Relaxed surfaces of LiBa4Ta3O12 (Im-3m)

Miller indices refer to the conventional cell with roughly a = 8.2 Å. A slab's termination, or an adsorbate's site, needn't be the most stable one. Unless it was free, the lattice is the bulk crystal's, which may come from another functional.

A (211) slab (16 Ba, 4 Li, 48 O and 12 Ta atoms), relaxed in r2SCAN with the first 36 atoms held:
80
Lattice="7.1158 0 0 0 11.62 0 0 0 30.7773" pbc="T T F"
O 3.641 5.81 12.152
O 6.013 1.554 12.814
O 6.013 10.066 12.814
O 5.93 4.358 12.873
O 5.93 7.263 12.873
Ba 1.186 0 13.711
Li 4.744 0 13.711
O 1.186 2.905 13.711
Ba 1.186 5.81 13.711
Ta 4.744 5.81 13.711
O 1.186 8.715 13.711
O 3.475 1.554 14.609
O 3.558 4.358 14.55
O 3.558 7.263 14.55
O 3.475 10.066 14.609
O 5.847 5.81 15.271
Ta 2.372 2.905 15.389
Ba 5.93 2.905 15.389
Ta 2.372 8.715 15.389
Ba 5.93 8.715 15.389
O 6.013 0 15.506
O 1.186 1.453 16.227
O 1.269 4.256 16.168
O 1.269 7.364 16.168
O 1.186 10.168 16.227
Ta 0 0 17.066
Ba 3.558 0 17.066
O 3.558 2.905 17.066
Li 0 5.81 17.066
Ba 3.558 5.81 17.066
O 3.558 8.715 17.066
O 5.93 1.453 17.904
O 5.93 10.168 17.904
O 5.847 4.256 17.963
O 5.847 7.364 17.963
O 1.103 0 18.625
O 5.77 8.63 7.521
Ba 1.05 8.857 8.65
Ta 4.628 8.692 8.924
O 0.879 11.298 8.943
O 3.634 7.174 9.178
O 3.464 10.152 9.207
O 3.391 1.407 9.464
Ta 2.266 0.176 10.163
Ba 5.76 0.36 10.229
Ba 5.954 5.666 10.438
O 5.839 8.761 10.36
O 5.914 3.06 10.493
Li 2.241 5.916 10.829
O 0.915 7.291 11.062
O 1.126 1.423 11.195
O 1.201 10.008 11.221
O 1.156 4.361 11.355
O 3.39 11.497 11.746
Ta 7.107 2.908 11.939
Ba 3.565 2.805 11.985
Ta 0.059 8.762 12.063
Ba 3.606 8.933 12.173
Ba 1.138 3.123 18.605
Ta 4.685 2.952 18.714
Ba 1.179 8.615 18.792
Ta 4.752 8.718 18.839
O 1.354 5.687 19.032
O 3.588 10.171 19.422
O 3.543 4.198 19.556
O 3.618 7.233 19.583
O 3.829 1.481 19.716
Li 2.503 0.106 19.949
O 5.946 8.87 20.284
Ba 5.906 11.476 20.339
O 6.02 2.951 20.417
Ba 6.1 6.17 20.548
Ta 2.478 5.986 20.615
O 1.353 7.217 21.313
O 1.11 1.364 21.599
O 1.28 4.342 21.571
O 3.864 5.488 21.835
Ta 0.116 2.882 21.853
Ba 3.694 3.047 22.127
O 6.09 2.82 23.256

A (211) slab (24 Ba, 6 Li, 72 O and 18 Ta atoms), relaxed in r2SCAN with the first 36 atoms held:
120
Lattice="7.1158 0 0 0 11.62 0 0 0 37.4861" pbc="T T F"
O 6.013 0 15.506
O 1.186 1.453 16.227
O 1.269 4.256 16.168
O 1.269 7.364 16.168
O 1.186 10.168 16.227
Ta 0 0 17.066
Ba 3.558 0 17.066
O 3.558 2.905 17.066
Li 0 5.81 17.066
Ba 3.558 5.81 17.066
O 3.558 8.715 17.066
O 5.93 1.453 17.904
O 5.93 10.168 17.904
O 5.847 4.256 17.963
O 5.847 7.364 17.963
O 1.103 0 18.625
Ba 1.186 2.905 18.743
Ta 4.744 2.905 18.743
Ba 1.186 8.715 18.743
Ta 4.744 8.715 18.743
O 1.269 5.81 18.861
O 3.641 1.554 19.523
O 3.641 10.066 19.523
O 3.558 4.358 19.582
O 3.558 7.263 19.582
Li 2.372 0 20.42
Ba 5.93 0 20.42
O 5.93 2.905 20.42
Ta 2.372 5.81 20.42
Ba 5.93 5.81 20.42
O 5.93 8.715 20.42
O 1.103 1.554 21.318
O 1.186 4.358 21.259
O 1.186 7.263 21.259
O 1.103 10.066 21.318
O 3.475 5.81 21.98
O 5.774 8.756 7.487
Ba 1.038 8.881 8.642
Ta 4.616 8.777 8.878
O 0.842 11.344 8.948
O 3.618 7.258 9.053
O 3.444 10.236 9.196
O 3.366 1.469 9.451
Ta 2.26 0.212 10.13
Ba 5.746 0.367 10.246
O 5.803 8.782 10.332
Ba 5.868 5.745 10.418
O 5.886 3.113 10.514
Li 2.172 5.936 10.886
O 0.85 7.306 10.974
O 1.092 1.473 11.181
O 1.189 10.019 11.221
O 1.152 4.397 11.426
O 3.349 11.562 11.73
Ta 7.099 2.951 11.919
Ba 3.548 2.834 11.97
O 3.677 5.857 12.043
Ta 0.067 8.744 12.06
Ba 3.608 8.971 12.184
O 5.988 10.041 12.772
O 6.023 1.629 12.862
O 5.924 4.424 12.931
O 5.905 7.258 12.865
Ba 1.164 0.053 13.629
Ta 4.737 5.814 13.688
O 1.188 8.648 13.683
Li 4.812 0.113 13.837
O 1.218 2.892 13.751
Ba 1.121 5.769 13.853
O 3.536 4.387 14.524
O 3.526 7.299 14.533
O 3.51 1.556 14.603
O 3.446 10.093 14.601
O 5.796 5.882 15.277
Ta 2.351 2.895 15.35
Ba 5.92 2.904 15.356
Ta 2.393 8.712 15.421
Ba 5.95 8.691 15.399
Ba 3.538 2.881 22.087
Ta 7.095 2.902 22.065
Ta 0.02 8.705 22.136
Ba 3.567 8.714 22.13
O 3.692 0.072 22.209
O 6.042 4.283 22.885
O 5.978 7.366 22.884
O 5.962 1.489 22.953
O 5.952 10.197 22.962
Li 4.676 5.923 23.649
Ba 1.251 11.579 23.633
O 1.154 8.702 23.735
Ta 4.75 0.004 23.798
O 1.184 2.838 23.803
Ba 1.208 5.863 23.857
O 3.582 1.448 24.621
O 3.465 7.439 24.624
O 3.564 10.234 24.555
O 3.5 4.231 24.714
Ba 5.88 3.161 25.302
O 5.811 0.047 25.443
Ta 2.305 2.934 25.426
Ba 5.94 8.644 25.516
Ta 2.389 8.761 25.567
O 6.139 5.752 25.756
O 1.22 10.207 26.06
O 1.183 4.209 26.265
O 1.28 7.283 26.305
O 1.522 1.496 26.512
Li 0.2 0.126 26.6
O 3.602 8.923 26.972
Ba 3.62 11.555 27.068
O 3.685 2.972 27.154
Ba 3.742 6.177 27.24
Ta 0.112 6.022 27.356
O 6.122 7.279 28.035
O 6.043 4.426 28.29
O 5.87 1.448 28.434
O 1.53 5.534 28.538
Ta 4.872 2.967 28.609
Ba 1.334 3.071 28.844
O 3.714 2.946 29.999

A (100) slab (12 Ba, 3 Li, 36 O and 9 Ta atoms), relaxed in r2SCAN:
60
Lattice="8.2166 0 0 0 8.2166 0 0 0 28.1249" pbc="T T F"
O 0 0.357 8.022
Ba 1.891 2.078 7.99
Ba 6.325 2.078 7.99
O 0 3.885 7.953
O 4.108 0.976 8.452
Ta 0 4.189 9.774
O 4.108 6.286 9.843
O 0 6.179 9.942
Ta 0 8.178 9.891
O 2.086 0.088 10.019
O 6.131 0.088 10.019
O 0 2.022 10.046
O 1.921 3.894 10.01
O 6.296 3.894 10.01
Ta 4.108 8.076 9.977
Li 4.108 4.431 10.253
O 0 8.213 11.835
O 4.108 0.182 11.956
Ba 1.971 6.176 12.007
Ba 6.246 6.176 12.007
Ba 1.88 2.052 12.059
Ba 6.337 2.052 12.059
O 0 4.198 12.066
O 4.108 4.259 12.151
Ta 4.108 0.023 14.062
O 2.2 0.066 14.062
O 6.017 0.066 14.062
O 4.108 2.135 14.062
O 0 2.244 14.062
Ta 4.108 4.092 14.062
Ta 0 4.193 14.062
O 2.066 4.174 14.062
O 6.15 4.174 14.062
O 0 6.114 14.062
O 4.108 6.28 14.062
Li 0 8.182 14.062
O 4.108 4.259 15.974
Ba 1.88 2.052 16.066
Ba 6.337 2.052 16.066
O 0 4.198 16.059
Ba 1.971 6.176 16.118
Ba 6.246 6.176 16.118
O 4.108 0.182 16.168
O 0 8.213 16.29
Li 4.108 4.431 17.872
O 2.086 0.088 18.106
O 6.131 0.088 18.106
O 0 2.022 18.079
O 1.921 3.894 18.115
O 6.296 3.894 18.115
Ta 4.108 8.076 18.148
O 0 6.179 18.183
Ta 0 8.178 18.234
O 4.108 6.286 18.281
Ta 0 4.189 18.351
O 4.108 0.976 19.673
O 0 0.357 20.103
Ba 1.891 2.078 20.135
Ba 6.325 2.078 20.135
O 0 3.885 20.171

A (110) slab (16 Ba, 4 Li, 48 O and 12 Ta atoms), relaxed in r2SCAN with the first 32 atoms held:
80
Lattice="8.2166 0 0 0 11.62 0 0 0 27.3182" pbc="T T F"
Ta 0 0 12.156
O 1.91 0 12.156
Li 4.108 0 12.156
O 6.306 0 12.156
Ba 2.054 2.905 12.156
Ba 6.162 2.905 12.156
Li 0 5.81 12.156
O 2.198 5.81 12.156
Ta 4.108 5.81 12.156
O 6.018 5.81 12.156
Ba 2.054 8.715 12.156
Ba 6.162 8.715 12.156
O 0 1.453 13.608
O 4.108 4.358 13.608
O 4.108 7.263 13.608
O 0 10.168 13.608
O 4.108 1.554 13.71
O 0 4.256 13.71
O 0 7.364 13.71
O 4.108 10.066 13.71
Ba 2.054 0 15.061
Ba 6.162 0 15.061
Ta 0 2.905 15.061
O 2.054 2.905 15.061
Ta 4.108 2.905 15.061
O 6.162 2.905 15.061
Ba 2.054 5.81 15.061
Ba 6.162 5.81 15.061
Ta 0 8.715 15.061
O 2.054 8.715 15.061
Ta 4.108 8.715 15.061
O 6.162 8.715 15.061
Ba 2.132 0.286 7.396
O 8.184 1.876 7.628
O 4.145 7.517 7.727
O 0.103 10.245 7.727
O 4.197 1.588 7.845
O 4.164 4.491 7.805
O 3.951 10.452 8.456
Ba 6.179 0.107 8.582
O 8.175 7.249 8.66
Ta 4.194 3.104 8.928
Ba 2.147 5.937 9.06
Ba 6.119 5.89 9.094
Ta 4.18 8.699 9.057
Ta 0.158 9.044 9.096
Ta 0.166 2.707 9.244
O 2.136 2.734 9.261
O 6.112 8.947 9.339
O 6.085 2.823 9.37
O 2.062 8.746 9.391
O 0.038 4.518 9.677
O 8.189 1.475 10.648
O 4.063 4.287 10.635
O 4.116 7.388 10.627
O 8.193 10.01 10.748
O 4.097 1.511 16.343
O 8.206 4.297 16.346
O 8.206 7.315 16.341
O 4.097 10.111 16.344
O 0.001 1.51 16.368
O 4.109 4.297 16.37
O 4.11 7.324 16.372
O 0.001 10.099 16.38
Li 4.24 5.81 17.465
Li 0.133 11.618 17.465
O 2.165 0.001 17.709
O 5.998 0.001 17.707
O 1.89 5.808 17.707
O 6.273 5.808 17.705
Ta 4.086 -0.001 18.145
Ba 2.064 2.947 18.081
Ba 6.173 2.861 18.08
Ta 8.195 5.808 18.143
Ba 2.063 8.672 18.079
Ba 6.173 8.757 18.079
O 4.093 1.572 19.145
O 8.201 4.236 19.145
O 8.2 7.382 19.143
O 4.093 10.046 19.145
